Relaxed surfaces of NbW3 (R-3m)

Miller indices refer to the conventional cell with roughly a = 4.5 Å, c = 22.1 Å. A slab's termination, or an adsorbate's site, needn't be the most stable one. Unless it was free, the lattice is the bulk crystal's, which may come from another functional.

A (0001) slab (4 Nb and 12 W atoms), relaxed in r2SCAN with the first 6 atoms held:
16
Lattice="4.5219 0 0 -2.261 3.9161 0 0 0 28.5894" pbc="T T F"
Nb 0 2.611 11.969
W 0 0 12.921
W 2.261 1.305 13.819
Nb 0 2.611 14.771
W 0 0 15.697
W 2.261 1.305 16.585
Nb 0 0 7.542
W 2.261 1.305 8.433
W 0 2.611 9.145
W 0 0 10.143
W 2.261 1.305 11.035
W 0 2.611 17.563
W 0 0 18.426
Nb 2.261 1.305 19.476
W 0 2.611 20.222
W 0 0 20.928

A (01-18) slab (10 Nb and 30 W atoms), relaxed in r2SCAN:
40
Lattice="4.5219 0 0 0 12.7879 0 0 0 23.8547" pbc="T T F"
Nb 2.261 8.752 7.338
Nb 0 0.811 7.35
W 2.261 2.448 7.519
W 0 3.973 7.498
W 2.261 5.578 7.513
W 0 7.132 7.5
W 0 10.428 7.526
W 2.261 11.964 7.509
W 2.261 0.782 9.637
W 0 8.779 9.647
W 0 2.389 9.666
W 2.261 3.976 9.665
Nb 0 5.579 9.671
W 2.261 7.202 9.675
Nb 2.261 10.387 9.679
W 0 11.997 9.681
W 0 0.775 11.911
Nb 2.261 2.374 11.914
W 0 3.993 11.932
W 2.261 5.585 11.923
Nb 0 7.204 11.941
W 2.261 8.802 11.944
W 0 10.377 11.92
W 2.261 11.988 11.935
W 2.261 0.798 14.208
W 0 2.376 14.18
Nb 2.261 3.999 14.183
W 0 5.601 14.189
W 2.261 7.189 14.189
W 0 8.796 14.218
W 2.261 10.368 14.173
Nb 0 11.979 14.175
W 0 3.999 16.342
W 0 7.129 16.336
W 0 10.401 16.345
W 2.261 11.938 16.329
W 2.261 2.445 16.355
W 2.261 5.605 16.357
Nb 0 0.826 16.516
Nb 2.261 8.766 16.504

A (11-20) slab (10 Nb and 30 W atoms), relaxed in r2SCAN:
40
Lattice="7.8288 0 0 -2.6118 7.3839 0 0 0 23.8238" pbc="T T F"
Nb 1.339 0.474 7.333
Nb 3.878 6.91 7.333
W 3.947 1.386 7.496
W 6.536 2.324 7.488
W 1.317 3.258 7.482
W 3.9 4.126 7.482
W -1.319 5.06 7.488
W 1.27 5.998 7.496
W 5.204 0.455 9.65
W -0.012 1.367 9.629
W 2.592 2.292 9.647
W 2.625 5.092 9.647
W 5.229 6.017 9.629
W 0.013 6.929 9.65
Nb 5.202 3.228 9.668
Nb 0.015 4.156 9.668
Nb 1.317 0.467 11.912
W 3.927 1.384 11.912
W 6.537 2.308 11.912
W 1.325 3.236 11.912
W 3.892 4.148 11.912
W -1.32 5.076 11.912
W 1.29 6 11.912
Nb 3.9 6.917 11.912
W 5.204 0.455 14.174
W -0.012 1.367 14.195
W 2.592 2.292 14.177
Nb 5.202 3.228 14.156
Nb 0.015 4.156 14.156
W 2.625 5.092 14.177
W 5.229 6.017 14.195
W 0.013 6.929 14.174
W 3.947 1.386 16.327
W 6.536 2.324 16.336
W 1.317 3.258 16.342
W 3.9 4.126 16.342
W -1.319 5.06 16.336
W 1.27 5.998 16.327
Nb 1.339 0.474 16.491
Nb 3.878 6.91 16.491

A (01-12) slab (6 Nb and 18 W atoms), relaxed in r2SCAN:
24
Lattice="4.5219 0 0 0 7.8288 0 0 0 24.9466" pbc="T T F"
Nb 2.261 0.005 7.537
W 0 3.901 7.671
W 2.261 2.619 8.445
W 0 6.508 8.429
W 0 1.281 9.175
W 2.261 5.241 9.166
W 2.261 0.019 10.158
Nb 0 3.893 10.183
W 2.261 2.581 11.077
Nb 0 6.54 11.075
W 0 1.313 12.02
W 2.261 5.205 12.003
W 0 3.923 12.943
W 2.261 7.815 12.927
Nb 2.261 2.588 13.872
W 0 6.547 13.87
W 0 1.28 14.789
Nb 2.261 5.235 14.763
W 2.261 0.018 15.772
W 0 3.887 15.781
W 2.261 2.62 16.517
W 0 6.509 16.501
W 2.261 5.227 17.275
Nb 0 1.294 17.41

A (01-15) slab (8 Nb and 24 W atoms), relaxed in r2SCAN with the first 12 atoms held:
32
Lattice="4.5219 0 0 2.261 9.8526 0 0 0 26.1502" pbc="T T F"
W 4.522 5.193 11.054
Nb 2.261 3.615 11.401
W 4.522 2.056 11.766
W 2.261 0.526 12.155
W 2.261 8.802 12.504
W 4.522 7.272 12.893
Nb 2.261 5.713 13.257
W 4.522 4.136 13.604
W 2.261 2.599 13.988
Nb 4.522 1.021 14.335
W 4.522 9.315 14.699
W 2.261 7.785 15.089
Nb 4.519 0.932 7.537
W 4.521 9.265 7.906
W 2.26 7.81 8.246
Nb 4.522 6.136 8.417
W 2.26 4.625 8.927
W 4.521 3.114 9.271
W 2.26 1.553 9.526
W 4.521 0.009 9.971
Nb 4.521 8.292 10.326
W 2.26 6.707 10.664
W 4.522 6.234 15.443
W 2.261 4.683 15.814
Nb 4.523 3.122 16.15
W 2.262 1.507 16.604
W 2.262 9.852 16.865
Nb 4.522 8.312 17.363
W 2.262 6.699 17.538
W 4.522 5.223 17.888
W 2.261 3.684 18.205
W 4.524 2.196 18.473

A (10-11) slab (6 Nb and 18 W atoms), relaxed in r2SCAN:
24
Lattice="4.5219 0 0 -2.261 7.4953 0 0 0 25.8609" pbc="T T F"
Nb 0 5.498 7.507
W 0 2.802 8.051
W 0 0.066 8.462
W 2.261 4.779 8.842
W 2.261 2.076 9.266
W 0 6.829 9.748
W 0 4.085 10.27
Nb 0 1.368 10.762
Nb 2.261 6.115 11.249
W 2.261 3.388 11.734
W 2.261 0.668 12.213
W 0 5.432 12.7
W 0 2.745 13.161
W 0 0.014 13.648
W 2.261 4.789 14.127
Nb 2.261 2.063 14.612
Nb 0 6.809 15.099
W 0 4.092 15.591
W 0 1.349 16.113
W 2.261 6.102 16.595
W 2.261 3.398 17.018
W 2.261 0.616 17.398
W 0 5.376 17.81
Nb 0 2.679 18.354

A (12-38) slab (16 Nb and 48 W atoms), relaxed in r2SCAN:
64
Lattice="9.0409 0 0 4.5176 11.0758 0 0 0 23.936" pbc="T T F"
Nb 10.099 6.776 7.441
Nb 5.664 4.058 7.473
W 1.099 1.298 7.617
W 5.672 1.319 7.599
W 10.142 4.048 7.603
W 5.704 6.856 7.603
W 5.602 9.612 7.595
W 10.214 9.619 7.599
Nb 3.4 7.83 8.643
Nb 7.902 10.602 8.637
W 3.397 2.325 8.703
W 7.893 2.283 8.719
W 3.367 5.051 8.703
W 7.92 5.065 8.729
W 7.886 7.813 8.71
W 12.428 10.61 8.716
W 1.119 0.473 10.014
Nb 5.648 0.483 10.017
Nb 10.153 3.246 10.024
W 5.661 3.267 10.016
W 5.629 6.007 9.994
W 10.183 6.026 10.004
W 5.65 8.792 10.01
W 10.16 8.765 9.984
W 3.376 1.383 11.292
W 7.915 1.398 11.312
Nb 3.405 4.17 11.308
W 7.881 4.157 11.303
W 3.402 6.943 11.299
Nb 7.891 6.921 11.302
W 7.91 9.703 11.303
W 12.418 9.687 11.288
W 1.135 2.306 12.644
W 5.638 2.291 12.624
W 5.653 5.078 12.648
W 10.161 5.061 12.633
W 5.627 7.822 12.637
Nb 10.179 7.844 12.634
Nb 5.624 10.595 12.628
W 10.189 10.607 12.633
Nb 3.399 0.443 13.912
W 7.892 0.422 13.92
W 3.393 3.216 13.922
Nb 7.904 3.206 13.919
W 3.379 5.973 13.926
W 7.887 8.739 13.932
W 12.442 8.758 13.942
W 7.911 5.999 13.952
W 1.114 1.364 15.233
W 5.659 1.406 15.217
W 5.642 4.154 15.22
W 10.185 6.952 15.226
W 5.662 9.714 15.233
W 10.15 9.7 15.207
Nb 10.169 4.163 15.299
Nb 5.629 6.934 15.293
W 3.413 2.391 16.319
W 7.881 2.37 16.337
W 7.856 5.146 16.337
W 3.428 5.153 16.341
W 3.325 7.908 16.333
W 7.928 10.716 16.333
Nb 7.971 7.988 16.495
Nb 12.406 10.707 16.463

A (10-10) slab (16 Nb and 48 W atoms), relaxed in r2SCAN:
64
Lattice="4.5219 0 0 0 22.1421 0 0 0 23.9175" pbc="T T F"
Nb 0 1.505 7.477
Nb 0 20.803 7.454
W 0 4.246 7.618
W 0 7.038 7.586
W 0 9.852 7.578
W 0 12.533 7.582
W 0 15.281 7.581
W 0 18.04 7.586
W 2.261 0.45 8.703
W 2.261 3.211 8.717
Nb 2.261 5.993 8.653
Nb 2.261 8.815 8.652
W 2.261 11.578 8.703
W 2.261 14.326 8.689
W 2.261 17.093 8.683
W 2.261 19.817 8.689
W 0 2.286 10
W 0 5.041 10.011
W 0 7.819 9.993
W 0 10.584 10.007
Nb 0 13.35 10.015
Nb 0 16.142 10.002
W 0 18.918 9.984
W 0 21.669 9.968
Nb 2.261 1.385 11.292
W 2.261 4.156 11.292
W 2.261 6.929 11.291
W 2.261 9.698 11.292
W 2.261 12.419 11.302
W 2.261 15.202 11.295
W 2.261 17.97 11.283
Nb 2.261 20.731 11.29
W 0 0.451 12.627
W 0 3.225 12.625
Nb 0 5.995 12.625
Nb 0 8.792 12.628
W 0 11.553 12.634
W 0 14.321 12.623
W 0 17.103 12.616
W 0 19.825 12.626
W 2.261 2.34 13.906
W 2.261 5.095 13.917
W 2.261 7.854 13.95
W 2.261 10.605 13.934
Nb 2.261 13.381 13.916
Nb 2.261 16.173 13.902
W 2.261 18.939 13.911
W 2.261 21.704 13.925
W 0 4.17 15.2
W 0 6.931 15.214
W 0 9.705 15.229
W 0 12.43 15.235
W 0 15.197 15.228
W 0 17.945 15.214
Nb 0 1.388 15.265
Nb 0 20.708 15.265
W 2.261 0.343 16.332
W 2.261 3.135 16.3
W 2.261 11.483 16.331
W 2.261 14.242 16.337
W 2.261 16.99 16.336
W 2.261 19.671 16.339
Nb 2.261 5.876 16.441
Nb 2.261 8.72 16.464

A (1 0 -1 16) slab (16 Nb and 48 W atoms), relaxed in r2SCAN:
64
Lattice="4.5219 0 0 0 22.1516 0 0 0 23.9526" pbc="T T F"
Nb 0 0.4 7.454
Nb 0 14.215 7.499
W 0 3.129 7.568
W 0 5.942 7.616
W 0 8.713 7.591
W 0 11.408 7.624
W 0 16.966 7.59
W 0 19.745 7.646
Nb 2.261 4.148 8.637
W 2.261 1.361 8.731
W 2.261 6.934 8.698
W 2.261 9.683 8.708
W 2.261 12.448 8.712
W 2.261 15.197 8.746
Nb 2.261 17.974 8.674
W 2.261 20.768 8.728
W 0 2.327 9.991
W 0 5.083 10.017
Nb 0 7.873 10.014
W 0 10.651 10.021
W 0 13.4 10.019
W 0 16.165 9.994
W 0 18.927 10.038
Nb 0 21.706 10.029
W 2.261 0.468 11.329
Nb 2.261 3.233 11.322
W 2.261 6.001 11.292
W 2.261 8.78 11.318
Nb 2.261 11.555 11.303
W 2.261 14.324 11.29
W 2.261 17.082 11.32
W 2.261 19.847 11.305
W 0 1.375 12.632
Nb 0 6.902 12.649
W 0 9.677 12.634
Nb 0 15.224 12.631
W 0 17.989 12.623
W 0 20.761 12.647
W 0 4.133 12.662
W 0 12.456 12.661
W 2.261 5.057 13.933
W 2.261 7.806 13.932
Nb 2.261 10.584 13.939
W 2.261 13.374 13.936
Nb 2.261 18.903 13.923
W 2.261 21.682 13.915
W 2.261 2.292 13.959
W 2.261 16.13 13.962
W 0 3.26 15.207
W 0 6.009 15.24
W 0 8.774 15.245
W 0 17.095 15.222
W 0 19.841 15.225
Nb 0 0.483 15.279
W 0 11.523 15.255
Nb 0 14.309 15.316
W 2.261 7.049 16.329
W 2.261 12.515 16.337
W 2.261 20.864 16.307
W 2.261 1.491 16.363
W 2.261 9.744 16.361
W 2.261 15.328 16.384
Nb 2.261 4.242 16.454
Nb 2.261 18.057 16.499

A (02-21) slab (12 Nb and 36 W atoms), relaxed in r2SCAN:
48
Lattice="4.5219 0 0 -2.261 14.819 0 0 0 26.2424" pbc="T T F"
W 0 12.484 7.703
W 2.261 0.356 7.856
W 2.261 3.124 8.087
Nb 2.26 5.87 8.163
Nb 2.26 8.715 8.404
W 2.261 11.461 8.744
W 2.26 14.171 8.883
W 0 2.095 9.095
W 0 4.798 9.321
W -0.001 7.555 9.563
W -0.001 10.295 9.761
Nb 0 13.089 10.142
Nb 2.26 1.04 10.346
W 2.261 3.794 10.544
W 2.261 6.544 10.736
W 2.26 9.305 10.995
W 2.26 12.03 11.324
W 2.261 14.802 11.571
W 0 2.735 11.782
Nb 0 5.49 11.996
Nb 0 8.285 12.221
W 0 11.03 12.514
W 0 13.8 12.804
W 2.261 1.746 13.017
W 2.261 4.456 13.225
W 2.261 7.222 13.438
W 2.261 9.991 13.729
Nb 2.261 12.736 14.021
Nb 0 0.712 14.246
W 0 3.468 14.46
W 0 6.22 14.671
W 0 8.991 14.919
W 0.001 11.716 15.247
W 0 14.477 15.506
W 2.261 2.408 15.699
Nb 2.261 5.162 15.896
Nb 2.261 7.932 16.101
W 2.261 10.727 16.481
W 2.262 13.466 16.679
W 0 1.404 16.922
W 0 4.107 17.147
W 0 6.85 17.359
W 0 9.56 17.498
Nb 0 12.307 17.838
Nb 2.262 0.332 18.079
W 2.261 3.078 18.156
W 2.261 5.846 18.386
W 2.261 8.537 18.539

A (11-23) slab (10 Nb and 30 W atoms), relaxed in r2SCAN with the first 16 atoms held:
40
Lattice="7.8288 0 0 1.3059 7.7225 0 0 0 25.3101" pbc="T T F"
W 5.2 5.74 10.622
Nb 5.202 0.444 10.893
W 6.535 2.867 11.172
W 7.816 5.298 11.435
Nb 1.32 7.72 11.714
W 1.323 2.424 11.985
W 2.596 4.857 12.245
W 3.927 7.279 12.523
W 3.894 1.989 12.784
Nb 5.202 4.416 13.055
W 6.535 6.838 13.334
W 6.511 1.547 13.597
Nb 7.843 3.969 13.875
W 1.323 6.396 14.147
W 1.29 1.106 14.407
W 2.621 3.528 14.685
Nb 2.637 7.425 7.542
W 2.728 2.133 7.887
W 3.908 4.608 8.106
W 5.185 7.008 8.313
W 5.198 1.68 8.543
Nb 6.454 4.153 8.635
W 7.801 6.642 9.043
W 7.819 1.314 9.279
Nb 1.285 3.776 9.477
W 2.601 6.179 9.826
W 2.592 0.897 10.103
W 3.935 3.324 10.384
W 3.905 5.944 14.928
Nb 3.91 0.655 15.178
W 5.242 3.085 15.516
W 6.526 5.492 15.787
Nb 6.553 0.208 16.116
W 7.863 2.672 16.294
W 1.328 5.083 16.473
W 2.685 7.516 16.749
W 2.612 2.228 16.997
Nb 3.901 4.657 17.369
W 5.164 7.153 17.43
W 5.058 1.828 17.71

A (11-26) slab (12 Nb and 36 W atoms), relaxed in r2SCAN with the first 18 atoms held:
48
Lattice="7.8322 0 0 2.6107 8.6558 0 0 0 26.3336" pbc="T T F"
W 7.832 1.189 11.246
W 9.138 5.495 11.232
W 5.221 1.947 11.71
Nb 6.527 6.307 11.729
Nb 2.611 2.737 12.194
W 3.916 7.097 12.213
W 7.832 3.549 12.691
W 9.138 7.854 12.677
W 3.916 0.008 13.174
W 5.221 4.314 13.16
W 1.305 0.766 13.638
Nb 2.611 5.125 13.657
Nb 6.527 1.556 14.122
W 7.832 5.915 14.141
W 3.916 2.367 14.619
W 5.221 6.673 14.605
W 1.305 3.133 15.088
W 2.611 7.483 15.102
W 7.834 3.528 7.628
Nb 6.608 8.639 7.987
W 5.349 4.275 8.069
Nb 2.65 5.025 8.315
W 1.368 0.849 8.501
W 6.593 1.586 8.886
W 7.83 5.866 8.895
W 3.949 2.351 9.311
W 5.23 6.676 9.294
Nb 2.59 7.498 9.695
W 1.325 3.132 9.767
Nb 6.516 3.923 10.309
W 7.822 8.277 10.253
W 2.604 0.374 10.744
W 3.884 4.747 10.746
Nb 6.531 3.938 15.56
W 7.864 8.236 15.577
Nb 2.625 0.382 16.03
W 3.924 4.729 16.102
W 7.825 1.187 16.567
W 9.128 5.48 16.566
W 5.206 1.961 17.038
W 6.509 6.307 17.027
W 3.889 7.086 17.449
Nb 2.556 2.807 17.586
W 7.722 3.558 17.842
Nb 9.097 7.848 17.989
W 3.786 0.012 18.259
W 5.233 4.354 18.255
W 1.26 0.719 18.706

A (10-17) slab (10 Nb and 30 W atoms), relaxed in r2SCAN:
40
Lattice="4.5219 0 0 -2.261 11.746 0 0 0 26.7438" pbc="T T F"
W 0 7.622 7.638
W 0 0.757 7.923
W 2.261 5.963 8.095
Nb 0 10.446 8.279
Nb 0 3.43 8.557
W 2.261 8.313 8.933
W 2.261 1.269 9.231
W 0 6.07 9.547
W 2.261 10.887 9.846
W 2.261 3.89 10.106
W 0 8.718 10.476
Nb 0 1.741 10.774
Nb 2.261 6.542 11.071
W 0 11.326 11.371
W 0 4.339 11.683
W 2.261 9.151 11.997
W 2.261 2.161 12.307
W 0 6.945 12.623
W 2.261 11.736 12.921
Nb 2.261 4.762 13.214
Nb 0 9.591 13.53
W 0 2.616 13.823
W 2.261 7.407 14.121
W 2.261 0.446 14.437
W 0 5.201 14.747
W 2.261 10.014 15.06
W 2.261 3.027 15.372
Nb 0 7.811 15.673
Nb 0 0.866 15.969
W 2.261 5.635 16.268
W 0 10.463 16.638
W 0 3.466 16.898
W 2.261 8.283 17.197
W 2.261 1.338 17.513
W 0 6.04 17.811
Nb 2.261 10.923 18.186
Nb 2.261 3.907 18.465
W 0 8.39 18.649
W 0 1.85 18.821
W 2.261 6.731 19.106

A (1 0 -1 10) slab (12 Nb and 36 W atoms), relaxed in r2SCAN with the first 18 atoms held:
48
Lattice="4.5219 0 0 0 14.9957 0 0 0 26.3217" pbc="T T F"
W 2.261 6.819 11.222
W 0 14.304 11.245
Nb 0 2.049 11.701
W 2.261 9.529 11.734
W 0 4.778 12.18
Nb 2.261 12.258 12.212
W 2.261 0.003 12.668
W 0 7.488 12.691
W 0 10.228 13.149
W 2.261 2.717 13.172
Nb 2.261 5.458 13.629
W 0 12.938 13.661
Nb 0 0.671 14.14
W 2.261 8.187 14.107
W 0 3.412 14.596
W 2.261 10.897 14.619
W 0 6.126 15.1
W 2.261 13.637 15.077
W 0 7.43 7.652
Nb 0 10.123 7.89
W 2.261 2.575 8.122
Nb 2.261 5.399 8.305
W 0 12.9 8.497
W 0 0.697 8.894
W 2.261 8.151 8.863
W 0 3.38 9.297
W 2.261 10.881 9.294
Nb 2.261 13.653 9.692
W 0 6.103 9.784
W 2.261 1.363 10.269
Nb 0 8.874 10.29
W 0 11.621 10.725
W 2.261 4.091 10.76
W 2.261 1.326 15.572
Nb 0 8.856 15.559
Nb 2.261 4.055 16.048
W 0 11.604 16.052
W 2.261 6.823 16.558
W 0 14.319 16.565
W 0 2.056 17.048
W 2.261 9.577 17.007
W 0 4.783 17.499
Nb 2.261 12.312 17.532
W 2.261 0.135 17.797
Nb 0 7.52 18.028
W 0 10.301 18.202
W 2.261 2.833 18.295
W 2.261 5.453 18.71
